Relaxed point defects in NaAl5BeLi4Mg4Zn5Te20 (P1)

Each is one defect in a periodic cell, named by the atoms that it adds and removes. Nearby atoms may have rearranged, and its site needn't be the most stable one. Unless it was free, the lattice is the bulk crystal's, which may come from another functional.

One Al vacancy (Al9Be2Li8Mg8Na2Te40Zn10, charge -3), loosely relaxed in r2SCAN:
79
Lattice="-0.015 -0.0068 12.1692 -14.1186 -0.0279 0.019 -0.0279 -14.1391 0.0095" pbc="T T T"
Na -14.133 -14.158 0.033
Al -1.445 -9.782 0.032
Al -12.685 -4.327 0.048
Mg -11.199 -8.457 0.221
Mg -2.979 -5.672 0.168
Te -11.741 -13.361 1.544
Te -7.795 -11.999 1.526
Te -3.453 -10.667 1.516
Te -8.966 -7.828 1.535
Te -5.148 -6.389 1.538
Te -10.666 -3.549 1.541
Te -6.328 -2.167 1.513
Te -2.356 -0.816 1.586
Te -13.603 -9.027 1.663
Te -0.587 -5.023 1.68
Zn -5.635 -4.34 2.942
Zn -11.229 -1.379 2.924
Zn -2.937 -12.784 3.047
Li -12.712 -11.276 3.023
Zn -8.537 -9.842 3.011
Li -4.275 -8.434 3.026
Li -9.813 -5.776 3.029
Li -7.103 -0.028 3.019
Be -14.12 -7.084 3.129
Zn -1.482 -2.87 3.051
Te -1.992 -7.631 4.449
Te -0.766 -12.176 4.484
Te -6.365 -9.471 4.508
Te -12.098 -6.565 4.475
Te -7.746 -4.665 4.516
Te -13.439 -2.016 4.458
Te -4.992 -13.421 4.599
Te -10.615 -10.545 4.602
Te -3.509 -3.645 4.584
Te -9.25 -0.756 4.594
Mg -1.475 -9.91 6.01
Mg -12.667 -4.295 6.01
Al -0.077 -14.139 6.093
Al -5.688 -11.354 6.086
Al -11.374 -8.547 6.114
Na -7.077 -7.075 6.084
Al -2.728 -5.706 6.108
Al -8.469 -2.778 6.091
Mg -9.965 -12.716 6.187
Mg -4.243 -1.437 6.19
Te -3.656 -10.624 7.591
Te -13.412 -9.235 7.62
Te -0.717 -4.935 7.6
Te -10.489 -3.602 7.576
Te -12.204 -13.476 7.701
Te -9.441 -7.868 7.73
Te -4.679 -6.317 7.653
Te -6.531 -1.959 7.728
Te -1.984 -0.746 7.696
Te -7.67 -12.12 7.758
Zn -4.361 -8.522 9.099
Be -7.089 -14.141 9.179
Li -2.839 -12.688 9.187
Zn -12.751 -11.281 9.161
Zn -8.406 -9.893 9.188
Li -0.067 -7.088 9.195
Li -5.789 -4.258 9.157
Zn -1.38 -2.908 9.188
Li -11.272 -1.516 9.158
Zn -9.847 -5.639 9.255
Te -5.072 -13.617 10.55
Te -9.048 -0.572 10.52
Te -0.726 -11.73 10.639
Te -10.575 -10.712 10.641
Te -6.421 -9.021 10.597
Te -3.537 -3.467 10.628
Te -13.382 -2.405 10.643
Te -2.251 -7.829 10.673
Te -12.028 -6.353 10.707
Te -7.8 -5.187 10.664
Mg -5.698 -11.255 12.01
Mg -8.47 -2.96 11.986
Al -4.367 -1.493 12.144
Al -9.766 -12.753 12.163

One Al vacancy (Al9Be2Li8Mg8Na2Te40Zn10, charge -2, atomic moments summing to 0.6 μB), relaxed in r2SCAN:
79
Lattice="-0.015 -0.0068 12.1692 -14.1186 -0.0279 0.019 -0.0279 -14.1391 0.0095" pbc="T T T"
Al -1.441 -9.795 0.026
Al -12.709 -4.313 0.043
Mg -11.267 -8.498 0.147
Mg -2.967 -5.68 0.182
Te -7.78 -12.001 1.501
Te -3.445 -10.672 1.512
Te -9.069 -7.762 1.545
Te -5.229 -6.339 1.471
Te -6.319 -2.135 1.523
Te -11.743 -13.359 1.552
Te -10.697 -3.535 1.551
Te -2.347 -0.814 1.593
Te -13.607 -9.03 1.668
Te -0.592 -5.019 1.686
Zn -5.626 -4.302 2.944
Zn -11.243 -1.365 2.947
Li -12.713 -11.275 3.03
Zn -8.441 -9.857 2.954
Li -4.274 -8.417 2.962
Li -7.11 -0.015 3.041
Zn -2.935 -12.789 3.052
Be -14.118 -7.076 3.122
Li -9.817 -5.665 3.077
Zn -1.474 -2.863 3.059
Te -2.004 -7.622 4.425
Te -0.768 -12.176 4.485
Te -10.564 -10.492 4.54
Te -6.333 -9.451 4.485
Te -12.09 -6.549 4.469
Te -7.723 -4.661 4.526
Te -13.432 -2.028 4.475
Te -4.992 -13.424 4.605
Te -3.509 -3.645 4.58
Te -9.249 -0.775 4.612
Mg -1.486 -9.905 5.996
Mg -12.649 -4.295 6.043
Al -0.078 -14.14 6.091
Mg -9.957 -12.691 6.146
Al -5.682 -11.351 6.079
Al -11.364 -8.534 6.099
Na -7.073 -7.083 6.086
Al -2.727 -5.706 6.102
Al -8.455 -2.788 6.118
Mg -4.244 -1.443 6.203
Te -3.662 -10.614 7.593
Te -13.403 -9.241 7.592
Te -0.72 -4.942 7.601
Te -10.451 -3.64 7.632
Te -12.188 -13.461 7.672
Te -7.666 -12.132 7.744
Te -9.427 -7.889 7.735
Te -4.678 -6.334 7.655
Te -1.981 -0.751 7.697
Te -6.522 -1.997 7.774
Zn -12.762 -11.287 9.142
Zn -4.359 -8.527 9.115
Li -11.274 -1.506 9.146
Be -7.078 -14.15 9.186
Li -2.834 -12.689 9.174
Zn -8.402 -9.927 9.186
Li -0.096 -7.108 9.173
Li -5.724 -4.313 9.191
Zn -1.38 -2.911 9.182
Zn -9.895 -5.725 9.289
Te -5.058 -13.624 10.542
Te -9.045 -0.582 10.521
Te -0.725 -11.731 10.624
Te -10.575 -10.731 10.626
Te -6.435 -9.041 10.609
Te -13.383 -2.399 10.63
Te -2.263 -7.833 10.687
Te -12.076 -6.36 10.704
Te -7.837 -5.211 10.744
Te -3.525 -3.477 10.654
Mg -5.664 -11.274 11.997
Mg -8.495 -2.912 12.066
Al -4.351 -1.485 12.148
Na -14.151 -14.157 12.193
Al -9.777 -12.764 12.165

One interstitial Te atom (Al10Be2Li8Mg8Na2Te41Zn10, charge -2), loosely relaxed in r2SCAN:
81
Lattice="-0.015 -0.0068 12.1692 -14.1186 -0.0279 0.019 -0.0279 -14.1391 0.0095" pbc="T T T"
Mg -2.835 -5.511 0.006
Mg -11.256 -8.509 0.117
Al -12.7 -4.299 0.064
Na -0.422 -14.023 0.187
Te -3.406 -12.895 0.726
Te -7.779 -12.021 1.413
Te -3.532 -9.65 1.368
Te -6.289 -1.965 1.448
Te -11.822 -13.443 1.456
Te -10.647 -3.551 1.525
Te -13.523 -9.11 1.641
Te -8.984 -7.821 1.589
Te -5.091 -6.163 1.552
Te -0.489 -5.238 1.708
Te -2.12 -1.634 1.909
Zn -5.69 -4.01 2.946
Zn -11.256 -1.385 2.925
Li -12.781 -11.404 2.961
Zn -8.398 -10.024 3.001
Li -7.115 -14.091 3.076
Be -14.018 -7.221 3.114
Li -9.826 -5.654 3.054
Zn -2.812 -13.56 3.159
Li -4.289 -8.093 3.318
Zn -1.219 -3.344 3.462
Te -0.822 -12.308 4.423
Te -10.614 -10.533 4.43
Te -6.315 -9.514 4.489
Te -1.901 -7.643 4.527
Te -12.03 -6.575 4.458
Te -7.735 -4.678 4.454
Te -13.282 -2.105 4.629
Te -9.259 -0.779 4.558
Te -4.989 -13.535 4.704
Te -3.533 -3.773 4.725
Mg -1.51 -10.035 5.947
Al -11.35 -8.587 6.025
Na -7.079 -7.103 5.999
Al -8.506 -2.816 6.043
Mg -10.06 -12.709 6.06
Al -5.648 -11.407 6.095
Mg -12.615 -4.379 6.099
Al -0.049 -0.028 6.107
Al -2.695 -5.768 6.209
Mg -4.241 -1.507 6.322
Te -13.387 -9.267 7.485
Te -7.794 -12.076 7.617
Te -3.663 -10.614 7.638
Te -4.748 -6.345 7.639
Te -0.711 -4.859 7.638
Te -10.448 -3.656 7.643
Te -12.202 -13.443 7.685
Te -9.412 -7.89 7.667
Te -6.643 -2.031 7.695
Te -1.974 -0.698 7.75
Be -7.324 -14.153 8.969
Li -14.004 -7.078 9
Zn -12.78 -11.242 9.11
Zn -8.506 -9.936 9.101
Zn -4.175 -8.418 9.078
Li -5.614 -4.193 9.099
Li -11.417 -1.538 9.131
Zn -9.902 -5.751 9.194
Zn -1.371 -2.833 9.241
Li -2.935 -12.681 9.358
Te -5.406 -13.606 10.203
Te -9.199 -0.6 10.431
Te -6.391 -9.07 10.523
Te -2.055 -7.584 10.452
Te -0.705 -11.569 10.606
Te -10.572 -10.712 10.613
Te -7.767 -5.09 10.595
Te -3.56 -3.276 10.643
Te -11.992 -6.337 10.704
Te -13.433 -2.319 10.763
Al -9.824 -12.8 12.129
Mg -5.477 -11.317 12.07
Al -1.46 -9.535 12.106
Mg -8.47 -2.782 12.073
Al -7.05 -7.059 12.17
Al -4.229 -1.132 12.166

One interstitial Te atom (Al10Be2Li8Mg8Na2Te41Zn10, charge -1, atomic moments summing to 0.6 μB), loosely relaxed in r2SCAN:
81
Lattice="-0.015 -0.0068 12.1692 -14.1186 -0.0279 0.019 -0.0279 -14.1391 0.0095" pbc="T T T"
Al -12.685 -4.283 0.048
Mg -11.267 -8.504 0.11
Al -4.203 -1.097 0.079
Na -0.371 -13.977 0.162
Te -3.4 -12.679 0.994
Te -3.59 -9.695 1.137
Te -7.806 -12.044 1.438
Te -11.825 -13.438 1.468
Te -5.08 -6.246 1.549
Te -10.647 -3.552 1.531
Te -6.271 -2.001 1.476
Te -13.562 -9.101 1.613
Te -9 -7.831 1.596
Te -0.509 -5.2 1.676
Te -2.153 -1.447 1.906
Zn -11.248 -1.382 2.92
Li -12.781 -11.389 2.959
Zn -8.426 -10.027 3.008
Zn -5.674 -4.078 2.954
Li -7.116 -14.121 3.089
Be -14.05 -7.198 3.091
Li -9.832 -5.656 3.06
Li -4.274 -8.261 3.298
Zn -2.849 -13.474 3.377
Zn -1.253 -3.306 3.376
Te -12.057 -6.579 4.432
Te -0.789 -12.278 4.496
Te -10.62 -10.545 4.453
Te -6.318 -9.562 4.48
Te -1.914 -7.668 4.496
Te -7.734 -4.678 4.459
Te -13.315 -2.097 4.573
Te -9.258 -0.782 4.568
Te -3.521 -3.774 4.667
Te -5.042 -13.582 4.797
Mg -1.482 -10.007 6
Al -11.358 -8.574 6.015
Na -7.075 -7.127 5.969
Mg -10.025 -12.716 6.087
Al -5.666 -11.417 6.135
Mg -12.619 -4.364 6.062
Al -8.494 -2.81 6.059
Al -0.022 -0.049 6.119
Al -2.697 -5.773 6.171
Mg -4.233 -1.573 6.35
Te -13.365 -9.259 7.516
Te -3.671 -10.592 7.635
Te -9.415 -7.878 7.645
Te -4.755 -6.316 7.61
Te -0.717 -4.854 7.601
Te -10.456 -3.655 7.629
Te -12.172 -13.48 7.692
Te -7.769 -12.092 7.684
Te -6.626 -2.055 7.739
Te -1.959 -0.729 7.733
Li -13.984 -7.044 8.982
Be -7.217 -0.033 9.025
Zn -12.759 -11.279 9.086
Zn -8.561 -9.922 9.089
Zn -4.203 -8.394 9.051
Li -5.596 -4.208 9.141
Li -2.879 -12.679 9.228
Zn -9.901 -5.746 9.181
Zn -1.365 -2.852 9.243
Li -11.373 -1.55 9.163
Te -5.275 -13.615 10.265
Te -2.064 -7.541 10.404
Te -6.44 -9.063 10.474
Te -9.14 -0.603 10.462
Te -0.719 -11.592 10.559
Te -10.597 -10.722 10.623
Te -7.768 -5.098 10.602
Te -11.989 -6.328 10.699
Te -3.55 -3.242 10.677
Te -13.433 -2.307 10.759
Mg -5.63 -11.371 11.982
Al -1.397 -9.518 11.982
Al -9.837 -12.806 12.134
Mg -8.461 -2.802 12.092
Al -7.078 -7.082 12.161
Mg -2.867 -5.502 12.158

One interstitial Mg atom (Al10Be2Li8Mg9Na2Te40Zn10, charge +2), relaxed in r2SCAN:
81
Lattice="-0.015 -0.0068 12.1692 -14.1186 -0.0279 0.019 -0.0279 -14.1391 0.0095" pbc="T T T"
Mg -2.858 -5.681 0.013
Al -9.594 -12.663 0.062
Al -1.332 -9.874 0.075
Mg -11.315 -8.409 0.103
Al -12.703 -4.205 0.059
Na -0.315 -0.073 0.477
Te -11.712 -13.37 1.419
Te -3.363 -10.721 1.519
Te -5.076 -6.403 1.541
Te -6.412 -2.209 1.462
Te -7.688 -11.981 1.614
Te -9.04 -7.824 1.586
Te -0.594 -4.996 1.647
Te -10.694 -3.542 1.57
Te -13.546 -9.03 1.685
Te -2.64 -0.901 1.803
Li -12.71 -11.289 2.995
Li -4.202 -8.556 3.037
Zn -5.701 -4.257 2.979
Zn -11.258 -1.384 2.952
Zn -8.389 -9.896 3.128
Be -14.117 -7.066 3.107
Li -9.844 -5.671 3.101
Zn -1.517 -2.926 3.102
Li -7.077 -0.09 3.067
Zn -2.965 -12.77 3.172
Te -1.987 -7.601 4.428
Te -12.092 -6.565 4.433
Te -13.458 -2.007 4.442
Te -0.736 -12.167 4.48
Te -10.58 -10.535 4.531
Te -7.747 -4.704 4.513
Te -6.295 -9.382 4.571
Te -3.564 -3.698 4.593
Te -9.281 -0.745 4.58
Te -5.041 -13.373 4.666
Mg -1.512 -9.901 5.976
Al -11.385 -8.548 6.047
Mg -12.682 -4.304 5.969
Al -5.672 -11.314 6.14
Al -2.707 -5.702 6.128
Al -8.456 -2.774 6.051
Al -0.091 -0.008 6.064
Mg -9.894 -12.676 6.151
Na -7.032 -7.024 6.172
Mg -4.281 -1.441 6.171
Te -10.438 -3.733 7.511
Te -13.432 -9.161 7.566
Te -0.7 -4.874 7.608
Te -12.168 -13.46 7.683
Te -3.636 -10.626 7.654
Te -9.435 -7.915 7.69
Te -4.637 -6.308 7.707
Te -6.573 -1.952 7.732
Te -2.023 -0.697 7.66
Te -7.675 -12.083 7.783
Zn -12.796 -11.182 8.996
Li -11.234 -1.698 8.951
Be -7.116 -14.122 9.139
Zn -8.506 -9.919 9.128
Zn -4.201 -8.47 9.066
Li -5.624 -4.194 9.099
Zn -1.371 -2.799 9.107
Li -2.836 -12.72 9.226
Li -0.078 -7.032 9.16
Zn -9.952 -5.777 9.166
Te -5.119 -13.64 10.54
Te -7.803 -5.129 10.548
Te -9.136 -0.519 10.517
Te -6.392 -9.101 10.561
Te -3.464 -3.436 10.623
Mg -12.216 -13.617 10.714
Te -0.575 -11.894 10.662
Te -10.589 -10.715 10.652
Te -2.157 -7.946 10.684
Te -12.072 -6.238 10.686
Te -13.377 -2.188 10.654
Mg -5.587 -11.348 12.092
Mg -8.581 -2.908 12.052
Al -4.423 -1.516 12.132
Al -7.11 -7.081 12.166

One interstitial Mg atom (Al10Be2Li8Mg9Na2Te40Zn10, charge +1, atomic moments summing to 0.3 μB), loosely relaxed in r2SCAN:
81
Lattice="-0.015 -0.0068 12.1692 -14.1186 -0.0279 0.019 -0.0279 -14.1391 0.0095" pbc="T T T"
Mg -2.865 -5.655 0.02
Al -12.726 -4.235 0.048
Al -1.36 -9.856 0.053
Mg -11.294 -8.436 0.099
Na -0.295 -0.041 0.495
Te -11.713 -13.382 1.52
Te -3.389 -10.7 1.517
Te -5.081 -6.395 1.544
Te -6.406 -2.204 1.477
Te -7.747 -12 1.556
Te -9.033 -7.822 1.599
Te -10.707 -3.54 1.553
Te -13.557 -9.027 1.671
Te -0.604 -5.015 1.663
Te -2.631 -0.896 1.797
Li -12.707 -11.279 3.011
Li -4.214 -8.552 3.042
Zn -5.71 -4.254 2.992
Zn -11.25 -1.393 2.984
Li -7.086 -0.066 3.05
Zn -8.388 -9.925 3.106
Be -14.124 -7.077 3.11
Li -9.857 -5.655 3.087
Zn -1.514 -2.928 3.097
Zn -2.988 -12.759 3.159
Te -1.997 -7.609 4.43
Te -12.1 -6.557 4.436
Te -13.465 -2.028 4.435
Te -0.763 -12.152 4.452
Te -10.571 -10.519 4.533
Te -7.756 -4.718 4.524
Te -6.301 -9.402 4.563
Te -3.56 -3.701 4.59
Te -9.247 -0.771 4.591
Te -5.049 -13.376 4.664
Al -0.088 -14.127 6.03
Mg -1.508 -9.907 5.978
Al -11.389 -8.542 6.05
Mg -12.671 -4.295 5.981
Mg -9.915 -12.692 6.134
Al -2.699 -5.702 6.126
Al -8.441 -2.782 6.076
Al -5.683 -11.322 6.15
Na -7.03 -7.04 6.165
Mg -4.255 -1.436 6.169
Te -10.444 -3.698 7.546
Te -12.183 -13.456 7.626
Te -13.432 -9.178 7.562
Te -0.697 -4.877 7.608
Te -1.991 -0.697 7.639
Te -3.637 -10.623 7.653
Te -9.431 -7.903 7.679
Te -4.641 -6.304 7.697
Te -6.534 -1.961 7.731
Te -7.679 -12.092 7.791
Zn -12.778 -11.211 9.022
Li -11.242 -1.622 8.991
Zn -8.51 -9.906 9.137
Zn -4.187 -8.459 9.066
Li -0.059 -7.041 9.144
Li -5.626 -4.2 9.106
Zn -1.355 -2.798 9.12
Be -7.071 -14.138 9.16
Li -2.804 -12.72 9.217
Zn -9.954 -5.771 9.162
Te -5.074 -13.625 10.545
Te -9.059 -0.577 10.49
Te -10.583 -10.691 10.634
Te -6.378 -9.092 10.553
Te -7.802 -5.131 10.552
Te -3.476 -3.425 10.622
Mg -12.239 -13.617 10.749
Te -0.604 -11.862 10.676
Te -2.157 -7.898 10.679
Te -12.057 -6.268 10.689
Te -13.396 -2.218 10.682
Mg -5.611 -11.349 12.098
Mg -8.57 -2.902 12.055
Al -4.422 -1.507 12.137
Al -9.701 -12.73 12.16
Al -7.113 -7.086 12.164

One interstitial Zn atom (Al10Be2Li8Mg8Na2Te40Zn11, charge +2), relaxed in r2SCAN:
81
Lattice="-0.015 -0.0068 12.1692 -14.1186 -0.0279 0.019 -0.0279 -14.1391 0.0095" pbc="T T T"
Al -7.198 -7.064 0.02
Al -4.377 -1.461 0.044
Na -0.049 -14.079 0.078
Al -9.792 -12.721 0.074
Mg -11.37 -8.501 0.145
Mg -2.86 -5.578 0.072
Al -12.741 -4.283 0.056
Te -3.402 -10.767 1.474
Te -5.136 -6.363 1.532
Te -11.76 -13.341 1.62
Te -7.798 -11.949 1.599
Te -9.121 -7.766 1.638
Te -10.739 -3.535 1.588
Te -6.418 -2.101 1.577
Te -13.657 -9.005 1.703
Te -0.624 -4.999 1.715
Te -2.402 -0.81 1.657
Li -4.251 -8.738 2.921
Li -12.765 -11.261 3.049
Zn -5.792 -4.173 2.982
Zn -11.31 -1.368 2.992
Zn -2.915 -12.796 3.148
Zn -8.513 -9.889 3.083
Be -0.062 -7.024 3.113
Li -9.939 -5.628 3.146
Zn -1.489 -2.837 3.081
Li -7.188 -14.11 3.154
Te -0.779 -12.136 4.546
Te -2.063 -7.606 4.504
Na -5.027 -6.556 4.52
Te -12.165 -6.522 4.499
Te -13.486 -2.015 4.521
Te -5.062 -13.242 4.639
Te -10.597 -10.528 4.576
Te -3.588 -3.619 4.596
Te -9.26 -0.896 4.632
Te -6.482 -9.231 4.707
Te -7.756 -4.916 4.714
Al -11.367 -8.517 6.046
Al -0.107 -14.116 6.131
Mg -1.435 -9.896 6.095
Mg -12.762 -4.277 6.082
Mg -9.97 -12.773 6.155
Al -5.698 -11.256 6.231
Al -2.726 -5.63 6.181
Al -8.505 -2.833 6.226
Mg -4.312 -1.313 6.198
Zn -7.225 -7.11 6.279
Te -13.316 -9.187 7.64
Te -4.915 -6.351 7.614
Te -12.194 -13.473 7.684
Te -3.659 -10.562 7.702
Te -9.335 -7.814 7.7
Te -0.816 -4.901 7.722
Te -10.544 -3.622 7.676
Te -2.044 -0.707 7.699
Te -7.706 -12.085 7.803
Te -6.56 -1.942 7.774
Zn -12.758 -11.308 9.11
Zn -4.285 -8.445 9.127
Li -5.723 -4.177 9.133
Be -7.126 -14.128 9.242
Zn -8.547 -9.938 9.187
Li -0.083 -7.098 9.181
Zn -9.999 -5.68 9.25
Zn -1.428 -2.785 9.238
Li -11.321 -1.458 9.214
Li -2.851 -12.701 9.254
Te -5.109 -13.63 10.584
Te -0.706 -11.713 10.605
Te -6.446 -9.081 10.61
Te -7.843 -5.07 10.631
Te -9.088 -0.523 10.567
Te -10.614 -10.698 10.672
Te -2.259 -7.792 10.685
Te -12.08 -6.348 10.723
Te -3.588 -3.424 10.661
Te -13.424 -2.357 10.679
Mg -5.667 -11.37 12.122
Mg -8.609 -2.815 12.128
Al -1.439 -9.806 12.171

One interstitial Zn atom (Al10Be2Li8Mg8Na2Te40Zn11, charge +1, atomic moments summing to 0.5 μB), loosely relaxed in r2SCAN:
81
Lattice="-0.015 -0.0068 12.1692 -14.1186 -0.0279 0.019 -0.0279 -14.1391 0.0095" pbc="T T T"
Al -7.187 -7.066 0.024
Na -0.053 -14.034 0.126
Al -9.802 -12.735 0.06
Mg -2.873 -5.579 0.065
Al -12.739 -4.27 0.077
Mg -11.361 -8.494 0.156
Te -3.416 -10.752 1.484
Te -5.139 -6.346 1.544
Te -6.419 -2.069 1.504
Te -11.744 -13.348 1.637
Te -7.817 -11.951 1.584
Te -9.11 -7.773 1.645
Te -10.721 -3.547 1.605
Te -2.411 -0.814 1.642
Te -13.657 -9.008 1.698
Te -0.629 -4.996 1.714
Li -4.25 -8.704 2.945
Zn -5.807 -4.115 2.975
Zn -11.297 -1.378 3.001
Li -7.187 -14.115 3.13
Zn -2.935 -12.809 3.132
Li -12.764 -11.264 3.051
Zn -8.5 -9.896 3.105
Be -0.07 -7.026 3.117
Zn -1.522 -2.847 3.092
Li -9.892 -5.629 3.179
Te -0.79 -12.15 4.526
Te -2.057 -7.577 4.504
Te -12.157 -6.545 4.486
Te -13.485 -2.016 4.501
Te -5.064 -13.28 4.644
Te -10.616 -10.526 4.582
Na -5.049 -6.51 4.59
Te -3.578 -3.641 4.615
Te -9.251 -0.882 4.638
Te -6.481 -9.236 4.695
Te -7.714 -4.881 4.719
Mg -1.516 -9.902 6.044
Mg -12.657 -4.258 6.043
Al -0.106 -14.122 6.121
Al -11.468 -8.552 6.079
Mg -9.982 -12.763 6.151
Al -5.724 -11.26 6.193
Al -8.458 -2.827 6.216
Mg -4.285 -1.351 6.193
Al -2.62 -5.613 6.296
Zn -7.27 -7.122 6.421
Te -13.442 -9.23 7.632
Te -4.881 -6.332 7.579
Te -12.202 -13.473 7.685
Te -3.698 -10.568 7.683
Te -9.488 -7.887 7.722
Te -0.594 -4.863 7.74
Te -10.487 -3.625 7.674
Te -2.023 -0.721 7.702
Te -7.72 -12.087 7.794
Te -6.53 -1.94 7.785
Zn -12.796 -11.309 9.113
Zn -4.31 -8.412 9.079
Li -5.705 -4.213 9.118
Be -7.12 -14.12 9.223
Li -2.847 -12.69 9.214
Zn -8.585 -9.945 9.189
Li -0.073 -7.103 9.199
Zn -10.005 -5.723 9.234
Zn -1.352 -2.805 9.232
Li -11.327 -1.479 9.194
Te -9.092 -0.527 10.544
Te -5.099 -13.6 10.557
Te -0.734 -11.721 10.622
Te -6.459 -9.079 10.594
Te -7.848 -5.09 10.616
Te -3.554 -3.422 10.627
Te -10.645 -10.709 10.679
Te -2.281 -7.798 10.675
Te -13.404 -2.307 10.737
Te -12.077 -6.334 10.75
Mg -5.677 -11.354 12.12
Mg -8.617 -2.829 12.098
Al -1.452 -9.797 12.175
Al -4.38 -1.458 12.162

One interstitial Be atom (Al10Be3Li8Mg8Na2Te40Zn10, charge +1, atomic moments summing to 0.4 μB), loosely relaxed in r2SCAN:
81
Lattice="-0.015 -0.0068 12.1692 -14.1186 -0.0279 0.019 -0.0279 -14.1391 0.0095" pbc="T T T"
Al -12.742 -4.282 0.038
Al -9.782 -12.768 0.069
Al -1.425 -9.812 0.054
Mg -11.308 -8.504 0.138
Al -7.138 -7.071 0.082
Mg -2.907 -5.598 0.109
Te -6.336 -2.133 1.5
Te -2.334 -0.811 1.541
Te -11.763 -13.354 1.604
Te -7.807 -11.988 1.613
Te -3.416 -10.693 1.55
Te -5.122 -6.386 1.626
Te -10.735 -3.518 1.554
Te -13.593 -9.023 1.68
Te -9.08 -7.787 1.689
Te -0.6 -5.004 1.685
Li -12.75 -11.281 3.047
Li -4.145 -8.538 3.043
Zn -5.703 -4.184 3.005
Zn -1.46 -2.819 3.028
Zn -11.288 -1.363 2.995
Zn -2.906 -12.836 3.065
Zn -8.553 -9.946 3.132
Be -14.083 -7.044 3.106
Li -9.903 -5.577 3.129
Li -7.153 -0.056 3.093
Te -1.95 -7.652 4.393
Te -0.782 -12.189 4.508
Te -12.095 -6.532 4.503
Te -7.78 -4.599 4.514
Te -3.524 -3.638 4.522
Te -13.46 -2.033 4.501
Te -4.995 -13.474 4.593
Te -10.643 -10.514 4.632
Te -6.197 -9.498 4.568
Te -9.29 -0.758 4.642
Na -7.361 -7.086 5.902
Mg -1.47 -9.916 5.99
Al -2.68 -5.701 5.989
Al -5.72 -11.518 6.14
Al -11.443 -8.52 6.136
Mg -12.703 -4.285 6.074
Al -0.069 -0.01 6.104
Mg -10.019 -12.726 6.208
Al -8.503 -2.745 6.151
Mg -4.261 -1.472 6.206
Be -4.697 -8.708 6.355
Te -4.754 -6.551 7.433
Te -3.707 -10.6 7.644
Te -13.443 -9.238 7.642
Te -0.791 -4.95 7.612
Te -12.226 -13.489 7.722
Te -10.488 -3.633 7.656
Te -2.023 -0.75 7.692
Te -7.706 -12.128 7.809
Te -9.461 -7.899 7.761
Te -6.547 -1.975 7.773
Li -5.746 -4.316 9.049
Zn -12.8 -11.314 9.137
Zn -8.587 -9.95 9.18
Li -0.097 -7.089 9.165
Zn -10.004 -5.74 9.228
Zn -1.413 -2.893 9.166
Li -11.302 -1.508 9.196
Be -7.078 -0.027 9.225
Li -2.837 -12.783 9.268
Zn -4.322 -8.457 9.26
Te -5.096 -13.615 10.568
Te -0.766 -11.714 10.616
Te -7.835 -5.139 10.627
Te -3.592 -3.493 10.586
Te -13.432 -2.396 10.618
Te -9.068 -0.567 10.565
Te -10.624 -10.75 10.684
Te -6.475 -9.126 10.657
Te -2.252 -7.813 10.717
Te -12.081 -6.357 10.73
Mg -8.552 -2.863 12.12
Al -4.351 -1.496 12.13
Na -14.113 -14.125 12.169
Mg -5.643 -11.387 12.18

One interstitial Al atom (Al11Be2Li8Mg8Na2Te40Zn10, charge +3), relaxed in r2SCAN:
81
Lattice="-0.015 -0.0068 12.1692 -14.1186 -0.0279 0.019 -0.0279 -14.1391 0.0095" pbc="T T T"
Mg -11.282 -8.443 0.036
Al -12.637 -4.273 0.098
Te -11.969 -13.521 1.405
Te -2.055 -0.755 1.434
Te -7.951 -12.065 1.498
Te -3.448 -10.712 1.49
Te -5.052 -6.422 1.522
Te -10.605 -3.525 1.536
Te -6.11 -2.117 1.47
Te -13.586 -9.091 1.601
Te -9.041 -7.816 1.559
Te -0.543 -5.057 1.627
Na -0.588 -12.034 1.661
Zn -5.619 -4.253 2.944
Zn -8.386 -9.927 3.018
Li -4.184 -8.532 3.044
Zn -1.354 -2.915 3.022
Zn -11.26 -1.459 3.005
Li -7.107 -0.066 2.962
Be -14.089 -7.115 3.111
Li -9.82 -5.671 3.102
Zn -2.966 -12.76 3.196
Li -12.591 -11.179 3.286
Te -1.965 -7.621 4.397
Te -12.069 -6.633 4.442
Te -6.27 -9.484 4.454
Te -7.696 -4.653 4.453
Te -3.45 -3.641 4.471
Te -13.407 -2.074 4.478
Te -9.24 -0.75 4.522
Te -5.025 -13.477 4.559
Te -0.771 -12.157 4.61
Te -10.45 -10.513 4.617
Na -7.05 -7.082 5.994
Al -2.664 -5.677 6.046
Mg -12.599 -4.365 5.993
Al -8.441 -2.763 6.036
Al -5.66 -11.383 6.058
Mg -1.497 -9.825 6.052
Al -11.368 -8.573 6.126
Mg -4.241 -1.49 6.14
Al -0.015 -0.072 6.089
Mg -9.893 -12.742 6.161
Te -12.132 -13.557 7.632
Te -3.66 -10.631 7.597
Te -4.663 -6.282 7.557
Te -0.661 -4.947 7.573
Te -10.427 -3.639 7.556
Te -1.996 -0.756 7.638
Te -13.391 -9.299 7.651
Te -9.388 -7.864 7.694
Te -6.527 -1.951 7.688
Te -7.635 -12.111 7.751
Zn -4.3 -8.452 8.939
Zn -12.687 -11.413 9.037
Li -5.645 -4.216 9.022
Zn -1.422 -2.907 9.03
Be -7.063 -14.142 9.136
Li -2.851 -12.743 9.112
Zn -8.502 -9.922 9.088
Li -14.117 -7.122 9.141
Li -11.188 -1.53 9.094
Zn -9.882 -5.705 9.155
Te -5.043 -13.602 10.491
Te -6.391 -9.108 10.538
Te -2.195 -7.929 10.536
Te -9.02 -0.608 10.485
Te -10.613 -10.72 10.582
Te -7.748 -5.096 10.574
Te -3.466 -3.501 10.566
Te -13.408 -2.295 10.613
Te -0.64 -12.036 10.67
Te -12.025 -6.232 10.651
Al -9.852 -12.789 12.031
Al -4.22 -1.464 11.997
Al -14.019 -0.198 12.027
Mg -5.749 -11.404 12.087
Al -1.489 -9.804 12.133
Al -7.098 -7.087 12.144
Mg -8.374 -2.84 12.106
Mg -2.851 -5.719 12.17
